Relaxed crystal structures

Ga3AlN4 (P3m1), relaxed in r2SCAN:
{"group": "P3m1", "cell": {"a": 3.163, "c": 10.278}, "sites": [["Al", "1a", 0, 0, 0], ["N", "1a", 0, 0, 0.1841], ["Ga", "1b", "1/3", "2/3", 0.2478], ["N", "1b", "1/3", "2/3", 0.4379], ["Ga", "1a", 0, 0, 0.5005], ["N", "1a", 0, 0, 0.6907], ["Ga", "1b", "1/3", "2/3", 0.7536], ["N", "1b", "1/3", "2/3", 0.9444]]}
